Relaxed structures from a DFT study of Cu at the coincidence interface of Ru(0001) with N-terminated TiN(111)

They can include metastable forms and reference structures, such as a clean host or a free molecule. Learned potentials proposed many of the starting structures, and made any amorphous part.

A periodic cell (CuN52Ru95Ti39), relaxed in r2SCAN with the first 42 atoms held:
187
Lattice="10.8172 0 0 -5.4086 9.368 0 0 0 21.232" pbc="T T T"
Ti 9.142 0.447 17.533
Ti 2.053 4.12 17.533
Ti -0.006 6.266 17.526
Ti 2.904 6.96 17.526
Ti -2.039 8.423 17.533
Ti 0.849 9.133 17.526
Ti 4.146 1.973 17.613
Ti 7.047 2.635 17.568
Ti -0.863 3.334 17.613
Ti 4.995 4.84 17.568
Ti -2.886 5.515 17.568
Ti 5.872 7.684 17.613
Ti 1.249 1.207 17.658
N 6.658 4.33 18.434
N 5.812 1.442 18.498
N 8.687 2.13 18.496
N 3.737 3.673 18.496
N -1.236 5.042 18.498
N 4.58 6.506 18.498
N -3.269 7.188 18.496
N 1.652 5.78 18.646
N -0.401 7.94 18.646
N 2.496 8.638 18.646
N 2.963 0.699 18.653
N 0.832 2.946 18.653
N 5.36 9.345 18.653
Ru 1.287 4.35 20.306
Ru -1.457 8.971 20.306
Ru 3.917 9.037 20.306
Ru 2.669 1.918 20.371
Ru 5.381 1.933 20.412
Ru 8.085 2.048 20.424
Ru -0.076 2.082 20.371
Ru 3.967 4.235 20.424
Ru 6.658 4.33 20.426
Ru -1.445 4.423 20.412
Ru 2.571 6.641 20.393
Ru 5.22 6.634 20.412
Ru -2.897 6.708 20.424
Ru -0.116 6.714 20.393
Ru -4.254 8.991 20.371
Ru 1.291 9.004 20.393
Ru -0.1 0.436 1.209
Ru 2.6 0.416 1.208
Ru 5.302 0.413 1.222
Ru 8.02 0.428 1.211
Ru -1.432 2.776 1.238
Ru 1.265 2.765 1.212
Ru 3.958 2.751 1.237
Ru -2.808 5.11 1.249
Ru -0.082 5.104 1.225
Ru 2.61 5.103 1.215
Ru 5.312 5.102 1.249
Ru -4.168 7.462 1.24
Ru -1.453 7.453 1.215
Ru 1.255 7.452 1.212
Ru 3.954 7.465 1.225
Ru 6.669 2.773 1.256
Ru 1.27 4.327 3.346
Ru -0.091 6.668 3.345
Ru 2.617 6.664 3.347
Ru -1.443 9.002 3.343
Ru 3.965 9.013 3.342
Ru -0.084 1.988 3.359
Ru 2.618 1.978 3.358
Ru 5.329 1.978 3.358
Ru 8.027 1.99 3.357
Ru -1.441 4.335 3.372
Ru 3.974 4.319 3.37
Ru 6.672 4.324 3.368
Ru -2.796 6.666 3.357
Ru 5.311 6.662 3.358
Ru -4.15 9.008 3.357
Ru 1.267 9.01 3.352
Ru -0.076 0.414 5.5
Ru 2.626 0.428 5.498
Ru 5.328 0.417 5.514
Ru 8.033 0.412 5.505
Ru -1.433 2.757 5.502
Ru 1.267 2.764 5.499
Ru 3.972 2.764 5.501
Ru 6.675 2.763 5.518
Ru -2.781 5.102 5.511
Ru -0.08 5.101 5.528
Ru 2.628 5.107 5.521
Ru 5.337 5.11 5.517
Ru -4.13 7.449 5.501
Ru -1.428 7.446 5.515
Ru 1.273 7.449 5.518
Ru 3.981 7.446 5.52
Ru -0.07 1.972 7.605
Ru 2.63 1.987 7.609
Ru 5.342 1.982 7.626
Ru 8.024 1.99 7.62
Ru 1.285 4.322 7.623
Ru -2.769 6.641 7.639
Ru -4.118 9.006 7.609
Ru -1.428 9.006 7.616
Ru 3.99 9.01 7.614
Ru -1.438 4.317 7.667
Ru 4.014 4.328 7.65
Ru 6.686 4.312 7.652
Ru -0.059 6.66 7.651
Ru 2.63 6.671 7.65
Ru 5.346 6.654 7.653
Ru 1.276 9.008 7.668
Ru 8.065 0.333 9.711
Ru -0.044 0.367 9.662
Ru 5.329 0.438 9.737
Ru 2.663 0.478 9.66
Ru -1.454 2.662 9.689
Ru 1.22 2.762 9.654
Ru 3.908 2.84 9.712
Ru -0.088 5.081 9.724
Ru 2.604 5.135 9.695
Ru 1.288 7.44 9.732
Ru 4.029 7.429 9.689
Ru -4.016 7.456 9.685
Ru -1.361 7.484 9.681
Cu 6.623 2.765 9.764
Ru -2.696 5.085 9.813
Ru 5.348 5.19 9.817
N 6.661 4.378 11.36
N 5.814 1.431 11.482
N 8.719 2.165 11.539
N -1.259 5.084 11.472
N 1.624 5.792 11.453
N 4.524 6.49 11.485
N -0.411 7.944 11.477
N 2.463 8.639 11.485
N 10.77 0.033 11.634
N 2.897 0.698 11.635
N 0.839 2.917 11.623
N 3.7 3.594 11.566
N -3.373 7.25 11.595
Ti 4.58 0.228 12.55
Ti 7.49 0.971 12.543
Ti -0.427 1.731 12.503
Ti 2.488 2.384 12.514
Ti 5.408 3.098 12.456
Ti 8.302 3.876 12.483
Ti 3.279 5.272 12.546
Ti 6.178 6.028 12.491
Ti -1.695 6.772 12.531
Ti 4.112 8.178 12.541
Ti -3.796 8.909 12.516
Ti 0.396 4.604 12.557
Ti 1.235 7.455 12.58
N 4.155 1.941 13.844
N 7.053 2.664 13.807
N -0.86 3.375 13.837
N 4.986 4.819 13.806
N -2.926 5.532 13.815
N -0.02 6.256 13.827
N 2.902 6.975 13.828
N 0.817 9.142 13.829
N 9.137 0.485 13.852
N 1.231 1.214 13.894
N 2.058 4.097 13.853
N 5.81 7.695 13.857
N -2.09 8.422 13.864
Ti 5.81 1.437 15.035
Ti 8.724 2.169 15.037
Ti 3.736 3.624 15.037
Ti 6.643 4.336 14.997
Ti -1.239 5.056 15.038
Ti 1.656 5.799 15.043
Ti 4.548 6.515 15.038
Ti -3.331 7.214 15.045
Ti -0.409 7.918 15.04
Ti 2.461 8.65 15.042
Ti 10.802 0.009 15.074
Ti 2.91 0.734 15.073
Ti 0.821 2.899 15.072
N 7.486 0.969 16.238
N 5.397 3.131 16.21
N 8.316 3.852 16.21
N 3.315 5.291 16.239
N 6.232 6.019 16.211
N -1.671 6.74 16.24
N 4.572 0.25 16.254
N -0.413 1.692 16.284
N 2.484 2.4 16.285
N 0.409 4.575 16.256
N 1.242 7.455 16.266
N 4.151 8.177 16.257
N -3.757 8.908 16.285

A periodic cell (CuN52Ru95Ti39), relaxed in r2SCAN with the first 42 atoms held:
187
Lattice="10.8172 0 0 -5.4086 9.368 0 0 0 21.232" pbc="T T T"
Ti 9.142 0.447 17.533
Ti 2.053 4.12 17.533
Ti -0.006 6.266 17.526
Ti 2.904 6.96 17.526
Ti -2.039 8.423 17.533
Ti 0.849 9.133 17.526
Ti 4.146 1.973 17.613
Ti 7.047 2.635 17.568
Ti -0.863 3.334 17.613
Ti 4.995 4.84 17.568
Ti -2.886 5.515 17.568
Ti 5.872 7.684 17.613
Ti 1.249 1.207 17.658
N 6.658 4.33 18.434
N 5.812 1.442 18.498
N 8.687 2.13 18.496
N 3.737 3.673 18.496
N -1.236 5.042 18.498
N 4.58 6.506 18.498
N -3.269 7.188 18.496
N 1.652 5.78 18.646
N -0.401 7.94 18.646
N 2.496 8.638 18.646
N 2.963 0.699 18.653
N 0.832 2.946 18.653
N 5.36 9.345 18.653
Ru 1.287 4.35 20.306
Ru -1.457 8.971 20.306
Ru 3.917 9.037 20.306
Ru 2.669 1.918 20.371
Ru 5.381 1.933 20.412
Ru 8.085 2.048 20.424
Ru -0.076 2.082 20.371
Ru 3.967 4.235 20.424
Ru 6.658 4.33 20.426
Ru -1.445 4.423 20.412
Ru 2.571 6.641 20.393
Ru 5.22 6.634 20.412
Ru -2.897 6.708 20.424
Ru -0.116 6.714 20.393
Ru -4.254 8.991 20.371
Ru 1.291 9.004 20.393
Ru -0.101 0.444 1.209
Ru 2.6 0.426 1.21
Ru 5.3 0.422 1.223
Ru 8.02 0.436 1.212
Ru -1.434 2.783 1.25
Ru 1.264 2.775 1.209
Ru 3.957 2.76 1.242
Ru -0.081 5.114 1.222
Ru 2.606 5.113 1.216
Ru -4.168 7.47 1.243
Ru -1.455 7.463 1.212
Ru 1.255 7.46 1.21
Ru 3.955 7.478 1.227
Ru 6.668 2.783 1.251
Ru -2.809 5.119 1.251
Ru 5.315 5.112 1.254
Ru -0.091 6.687 3.344
Ru 2.615 6.684 3.347
Ru -1.444 9.022 3.341
Ru 1.264 9.029 3.342
Ru -0.086 2.009 3.364
Ru 2.616 1.997 3.359
Ru 5.326 1.997 3.359
Ru 8.025 2.008 3.359
Ru 1.267 4.347 3.358
Ru 3.971 4.341 3.361
Ru 6.674 4.346 3.378
Ru -1.44 4.354 3.366
Ru -2.8 6.684 3.357
Ru 5.31 6.682 3.364
Ru -4.153 9.028 3.359
Ru 3.962 9.037 3.355
Ru -0.079 0.444 5.501
Ru 2.624 0.456 5.5
Ru 5.324 0.457 5.518
Ru 8.028 0.451 5.514
Ru -1.436 2.79 5.518
Ru 1.266 2.794 5.501
Ru 3.97 2.797 5.497
Ru 6.67 2.8 5.507
Ru -2.782 5.13 5.517
Ru -0.08 5.135 5.523
Ru 2.621 5.137 5.523
Ru 5.339 5.141 5.519
Ru -4.132 7.479 5.503
Ru -1.431 7.478 5.513
Ru 1.271 7.478 5.511
Ru 3.98 7.487 5.527
Ru -0.089 2.022 7.614
Ru 2.628 2.021 7.605
Ru 8.011 2.04 7.625
Ru 1.276 4.357 7.638
Ru 4.008 4.375 7.635
Ru -2.773 6.675 7.636
Ru -0.063 6.702 7.645
Ru 2.636 6.716 7.644
Ru -4.121 9.043 7.605
Ru -1.434 9.045 7.613
Ru 1.274 9.044 7.643
Ru 3.979 9.067 7.638
Ru 5.339 2.038 7.656
Ru -1.434 4.343 7.672
Ru 6.702 4.355 7.692
Ru 5.339 6.699 7.652
Ru -0.022 0.389 9.668
Ru 8.007 0.402 9.724
Ru 2.656 0.505 9.662
Ru 5.326 0.504 9.69
Ru 1.23 2.79 9.67
Ru 3.914 2.89 9.677
Ru -0.039 5.166 9.748
Ru 2.603 5.179 9.685
Ru -4.018 7.496 9.68
Ru -1.357 7.519 9.684
Ru 1.295 7.503 9.69
Ru 4.016 7.481 9.711
Cu -1.462 2.693 9.756
Ru 6.588 2.775 9.849
Ru -2.695 5.14 9.825
Ru 5.334 5.236 9.797
N 6.641 4.337 11.288
N -1.262 5.029 11.446
N 1.616 5.759 11.45
N 5.831 1.421 11.486
N 8.74 2.122 11.53
N 4.531 6.464 11.48
N -0.415 7.918 11.495
N 2.483 8.606 11.468
N 10.772 0.002 11.624
N 2.9 0.685 11.637
N 0.84 2.896 11.618
N 3.718 3.566 11.587
N -3.381 7.23 11.587
Ti 4.577 0.206 12.54
Ti 7.514 0.936 12.525
Ti -0.422 1.696 12.499
Ti 2.491 2.373 12.511
Ti 5.393 3.071 12.521
Ti 8.329 3.83 12.492
Ti 3.278 5.251 12.535
Ti 6.184 5.997 12.51
Ti -1.701 6.741 12.504
Ti -3.794 8.885 12.512
Ti 0.395 4.572 12.559
Ti 1.231 7.433 12.568
Ti 4.124 8.143 12.56
N 9.141 0.464 13.85
N 4.157 1.925 13.848
N 7.058 2.642 13.802
N -0.859 3.356 13.835
N 4.987 4.8 13.811
N -2.927 5.505 13.799
N -0.021 6.237 13.821
N 2.898 6.952 13.825
N 5.816 7.671 13.848
N 0.824 9.127 13.825
N 1.234 1.196 13.895
N 2.057 4.079 13.854
N -2.082 8.404 13.853
Ti 5.817 1.42 15.036
Ti 8.718 2.154 15.029
Ti 3.735 3.615 15.041
Ti 6.651 4.321 15.008
Ti -1.246 5.047 15.031
Ti 1.659 5.784 15.041
Ti 4.552 6.491 15.037
Ti -3.329 7.197 15.034
Ti -0.406 7.901 15.037
Ti 2.463 8.631 15.039
Ti 2.911 0.725 15.072
Ti 0.81 2.883 15.072
Ti 5.397 9.358 15.074
N 7.489 0.955 16.238
N 5.399 3.119 16.211
N 8.317 3.84 16.21
N 3.314 5.283 16.242
N 6.236 6.008 16.211
N -1.669 6.731 16.238
N 4.574 0.239 16.252
N -0.41 1.68 16.284
N 2.482 2.391 16.284
N 0.407 4.566 16.253
N 1.242 7.447 16.264
N 4.153 8.166 16.255
N -3.753 8.899 16.282

A periodic cell (CuN52Ru95Ti39), relaxed in r2SCAN with the first 42 atoms held:
187
Lattice="10.8172 0 0 -5.4086 9.368 0 0 0 21.232" pbc="T T T"
Ti 9.142 0.447 17.533
Ti 2.053 4.12 17.533
Ti -0.006 6.266 17.526
Ti 2.904 6.96 17.526
Ti -2.039 8.423 17.533
Ti 0.849 9.133 17.526
Ti 4.146 1.973 17.613
Ti 7.047 2.635 17.568
Ti -0.863 3.334 17.613
Ti 4.995 4.84 17.568
Ti -2.886 5.515 17.568
Ti 5.872 7.684 17.613
Ti 1.249 1.207 17.658
N 6.658 4.33 18.434
N 5.812 1.442 18.498
N 8.687 2.13 18.496
N 3.737 3.673 18.496
N -1.236 5.042 18.498
N 4.58 6.506 18.498
N -3.269 7.188 18.496
N 1.652 5.78 18.646
N -0.401 7.94 18.646
N 2.496 8.638 18.646
N 2.963 0.699 18.653
N 0.832 2.946 18.653
N 5.36 9.345 18.653
Ru 1.287 4.35 20.306
Ru -1.457 8.971 20.306
Ru 3.917 9.037 20.306
Ru 2.669 1.918 20.371
Ru 5.381 1.933 20.412
Ru 8.085 2.048 20.424
Ru -0.076 2.082 20.371
Ru 3.967 4.235 20.424
Ru 6.658 4.33 20.426
Ru -1.445 4.423 20.412
Ru 2.571 6.641 20.393
Ru 5.22 6.634 20.412
Ru -2.897 6.708 20.424
Ru -0.116 6.714 20.393
Ru -4.254 8.991 20.371
Ru 1.291 9.004 20.393
Ru -0.108 0.436 1.213
Ru 2.595 0.419 1.213
Ru 5.293 0.414 1.222
Ru 8.014 0.43 1.211
Ru -1.439 2.776 1.242
Ru 1.258 2.769 1.213
Ru 3.95 2.751 1.241
Ru -0.086 5.108 1.222
Ru 2.6 5.105 1.211
Ru -4.175 7.464 1.242
Ru -1.461 7.457 1.211
Ru 1.248 7.453 1.218
Ru 3.947 7.47 1.222
Ru 6.661 2.775 1.251
Ru -2.814 5.112 1.25
Ru 5.307 5.105 1.25
Ru -0.106 6.673 3.348
Ru 2.601 6.669 3.347
Ru 1.25 9.015 3.347
Ru -0.101 1.992 3.362
Ru 2.603 1.982 3.362
Ru 5.314 1.981 3.36
Ru 8.011 1.992 3.355
Ru -1.455 4.341 3.361
Ru 1.256 4.333 3.358
Ru 3.956 4.325 3.356
Ru 6.658 4.33 3.362
Ru -2.813 6.67 3.355
Ru 5.294 6.666 3.36
Ru -4.166 9.013 3.361
Ru -1.456 9.005 3.358
Ru 3.946 9.018 3.358
Ru -0.105 0.422 5.504
Ru 2.603 0.431 5.504
Ru 5.298 0.432 5.522
Ru 8.003 0.426 5.517
Ru -1.457 2.764 5.499
Ru 1.242 2.772 5.504
Ru 3.946 2.772 5.498
Ru 6.647 2.775 5.508
Ru -2.809 5.102 5.509
Ru -0.106 5.106 5.522
Ru 2.601 5.117 5.516
Ru 5.312 5.117 5.508
Ru -1.454 7.449 5.516
Ru -4.157 7.457 5.499
Ru 1.247 7.453 5.535
Ru 3.957 7.456 5.521
Ru -0.107 1.98 7.608
Ru 2.595 1.993 7.608
Ru 7.983 2.003 7.631
Ru 1.256 4.331 7.623
Ru 3.978 4.342 7.631
Ru -2.811 6.643 7.632
Ru -0.085 6.674 7.646
Ru 2.588 6.689 7.644
Ru -4.155 9.016 7.608
Ru -1.46 9.005 7.625
Ru 1.238 8.996 7.646
Ru 3.946 9.021 7.625
Ru 5.304 2.001 7.657
Ru -1.468 4.323 7.656
Ru 6.656 4.33 7.682
Ru 5.315 6.665 7.655
Ru -0.073 0.379 9.661
Ru 7.998 0.384 9.71
Ru 2.623 0.478 9.661
Ru 5.273 0.48 9.723
Ru -1.499 2.662 9.68
Ru 1.19 2.766 9.661
Ru 3.881 2.858 9.68
Ru -0.139 5.057 9.72
Ru 2.567 5.141 9.708
Ru -4.051 7.469 9.68
Ru -1.42 7.466 9.709
Ru 4.013 7.451 9.72
Ru 6.585 2.721 9.797
Ru -2.735 5.071 9.793
Ru 5.298 5.197 9.795
Cu 1.244 7.452 9.8
N 6.659 4.329 11.3
N 5.858 1.432 11.48
N -1.247 5.088 11.481
N 1.645 5.779 11.468
N 4.548 6.473 11.48
N -0.396 7.951 11.465
N 2.502 8.632 11.467
N 10.79 0.023 11.632
N 2.915 0.694 11.632
N 8.775 2.165 11.575
N 0.861 2.906 11.633
N 3.725 3.582 11.575
N -3.338 7.246 11.573
Ti 4.6 0.229 12.547
Ti 7.53 0.958 12.535
Ti -0.394 1.716 12.516
Ti 2.513 2.377 12.514
Ti 5.419 3.097 12.491
Ti 8.348 3.875 12.49
Ti 0.425 4.599 12.546
Ti 3.302 5.264 12.534
Ti 6.212 6.023 12.489
Ti -1.67 6.773 12.535
Ti 4.135 8.166 12.545
Ti -3.776 8.898 12.514
Ti 1.25 7.455 12.561
N 4.171 1.938 13.845
N 7.07 2.657 13.807
N -0.842 3.373 13.846
N 5.003 4.812 13.806
N -2.914 5.524 13.806
N -0.003 6.253 13.822
N 2.917 6.968 13.822
N 5.829 7.681 13.844
N 0.836 9.139 13.822
N 9.157 0.477 13.856
N 1.25 1.208 13.901
N 2.072 4.094 13.856
N -2.071 8.421 13.856
Ti 5.824 1.43 15.036
Ti 8.73 2.166 15.04
Ti 3.747 3.619 15.039
Ti 6.659 4.33 15.001
Ti -1.231 5.058 15.036
Ti 1.67 5.8 15.039
Ti 4.564 6.503 15.035
Ti -3.32 7.207 15.039
Ti -0.393 7.916 15.04
Ti 2.472 8.645 15.039
Ti 2.922 0.73 15.075
Ti 0.827 2.896 15.075
Ti 5.408 9.366 15.074
N 7.495 0.964 16.239
N 5.407 3.128 16.211
N 8.325 3.848 16.211
N 3.324 5.289 16.239
N 6.243 6.015 16.211
N -1.661 6.739 16.239
N 4.581 0.247 16.255
N -0.404 1.687 16.285
N 2.491 2.399 16.284
N 0.416 4.573 16.255
N 1.25 7.453 16.265
N 4.161 8.171 16.255
N -3.748 8.905 16.285

A periodic cell (CuN52Ru95Ti39), relaxed in r2SCAN with the first 42 atoms held:
187
Lattice="10.8172 0 0 -5.4086 9.368 0 0 0 21.232" pbc="T T T"
Ti 9.142 0.447 17.533
Ti 2.053 4.12 17.533
Ti -0.006 6.266 17.526
Ti 2.904 6.96 17.526
Ti -2.039 8.423 17.533
Ti 0.849 9.133 17.526
Ti 4.146 1.973 17.613
Ti 7.047 2.635 17.568
Ti -0.863 3.334 17.613
Ti 4.995 4.84 17.568
Ti -2.886 5.515 17.568
Ti 5.872 7.684 17.613
Ti 1.249 1.207 17.658
N 6.658 4.33 18.434
N 5.812 1.442 18.498
N 8.687 2.13 18.496
N 3.737 3.673 18.496
N -1.236 5.042 18.498
N 4.58 6.506 18.498
N -3.269 7.188 18.496
N 1.652 5.78 18.646
N -0.401 7.94 18.646
N 2.496 8.638 18.646
N 2.963 0.699 18.653
N 0.832 2.946 18.653
N 5.36 9.345 18.653
Ru 1.287 4.35 20.306
Ru -1.457 8.971 20.306
Ru 3.917 9.037 20.306
Ru 2.669 1.918 20.371
Ru 5.381 1.933 20.412
Ru 8.085 2.048 20.424
Ru -0.076 2.082 20.371
Ru 3.967 4.235 20.424
Ru 6.658 4.33 20.426
Ru -1.445 4.423 20.412
Ru 2.571 6.641 20.393
Ru 5.22 6.634 20.412
Ru -2.897 6.708 20.424
Ru -0.116 6.714 20.393
Ru -4.254 8.991 20.371
Ru 1.291 9.004 20.393
Ru -0.109 0.439 1.209
Ru 2.594 0.42 1.212
Ru 5.294 0.417 1.223
Ru 8.012 0.431 1.222
Ru -1.44 2.775 1.24
Ru 1.257 2.768 1.212
Ru 3.952 2.752 1.243
Ru -0.087 5.107 1.224
Ru 2.601 5.108 1.216
Ru -4.174 7.464 1.24
Ru -1.461 7.456 1.212
Ru 1.248 7.453 1.21
Ru 3.947 7.468 1.222
Ru 6.661 2.774 1.25
Ru -2.815 5.112 1.25
Ru 5.306 5.105 1.252
Ru -0.106 6.672 3.344
Ru -1.458 9.007 3.344
Ru 1.251 9.016 3.346
Ru 3.948 9.02 3.347
Ru -0.102 1.992 3.373
Ru 2.603 1.983 3.362
Ru 5.316 1.982 3.374
Ru 8.01 1.992 3.362
Ru -1.455 4.34 3.361
Ru 1.255 4.332 3.35
Ru 3.956 4.327 3.361
Ru 6.657 4.329 3.365
Ru -2.813 6.67 3.353
Ru 2.601 6.672 3.359
Ru 5.296 6.666 3.358
Ru -4.167 9.014 3.357
Ru -0.103 0.424 5.499
Ru 2.602 0.436 5.495
Ru 5.3 0.431 5.525
Ru 8.004 0.426 5.535
Ru -1.462 2.765 5.505
Ru 1.239 2.771 5.505
Ru 3.948 2.775 5.504
Ru 6.651 2.776 5.518
Ru -2.809 5.104 5.51
Ru -0.105 5.109 5.522
Ru 2.598 5.123 5.521
Ru 5.31 5.117 5.51
Ru -4.155 7.456 5.499
Ru -1.452 7.454 5.511
Ru 1.246 7.455 5.516
Ru 3.955 7.455 5.516
Ru -0.111 1.977 7.614
Ru 2.594 1.998 7.606
Ru -1.467 4.331 7.647
Ru 1.255 4.329 7.619
Ru 3.971 4.35 7.634
Ru -2.806 6.646 7.631
Ru 5.312 6.67 7.646
Ru -4.145 9.014 7.602
Ru -1.465 9.012 7.613
Ru 1.245 9.014 7.64
Ru 3.948 9.023 7.616
Ru 5.308 2.004 7.666
Ru 7.975 1.973 7.666
Ru 6.656 4.33 7.68
Ru -0.088 6.671 7.654
Ru 2.593 6.704 7.67
Ru 2.632 0.483 9.649
Ru -0.047 0.373 9.658
Ru 5.274 0.467 9.716
Ru -1.486 2.677 9.7
Ru 1.188 2.769 9.659
Ru 3.872 2.872 9.688
Ru -0.137 5.082 9.701
Ru 2.553 5.15 9.69
Ru 4.012 7.429 9.722
Ru -4.047 7.462 9.686
Ru -1.41 7.479 9.675
Cu 8.012 0.366 9.763
Ru 6.551 2.764 9.848
Ru -2.747 5.065 9.782
Ru 5.305 5.208 9.774
Ru 1.223 7.451 9.814
N 6.647 4.34 11.317
N -0.382 7.939 11.449
N 2.49 8.612 11.442
N 5.855 1.422 11.472
N -1.238 5.094 11.479
N 1.656 5.794 11.472
N 4.534 6.469 11.489
N 10.777 0.021 11.62
N 2.922 0.689 11.628
N 8.763 2.172 11.563
N 0.859 2.909 11.629
N 3.729 3.577 11.587
N -3.352 7.244 11.582
Ti 7.527 0.946 12.518
Ti -0.402 1.713 12.504
Ti 2.508 2.374 12.509
Ti 5.419 3.09 12.5
Ti 8.353 3.886 12.482
Ti 0.424 4.601 12.547
Ti 3.301 5.26 12.543
Ti 6.2 6.023 12.498
Ti -1.673 6.776 12.531
Ti 4.123 8.165 12.543
Ti -3.781 8.903 12.504
Ti 4.603 0.231 12.554
Ti 1.251 7.449 12.59
N 9.152 0.476 13.848
N 4.17 1.933 13.844
N 7.071 2.653 13.801
N -0.844 3.373 13.841
N 5.001 4.809 13.813
N -2.915 5.523 13.804
N -0.004 6.252 13.829
N 2.915 6.966 13.834
N 5.823 7.683 13.842
N 0.84 9.137 13.823
N 1.246 1.207 13.892
N 2.069 4.091 13.858
N -2.072 8.42 13.852
Ti 5.826 1.424 15.038
Ti 8.725 2.164 15.032
Ti 3.747 3.615 15.039
Ti 6.66 4.327 15
Ti -1.231 5.06 15.034
Ti 1.668 5.794 15.044
Ti 4.563 6.503 15.041
Ti -3.318 7.208 15.036
Ti -0.395 7.916 15.041
Ti 2.473 8.648 15.038
Ti 2.92 0.726 15.071
Ti 0.825 2.893 15.071
Ti 5.406 9.365 15.07
N 7.496 0.964 16.239
N 5.407 3.126 16.21
N 8.325 3.848 16.209
N 3.323 5.287 16.239
N 6.242 6.016 16.21
N -1.663 6.739 16.239
N 4.58 0.247 16.255
N -0.404 1.687 16.283
N 2.489 2.397 16.284
N 0.416 4.572 16.255
N 1.249 7.453 16.265
N 4.16 8.171 16.255
N -3.749 8.905 16.284
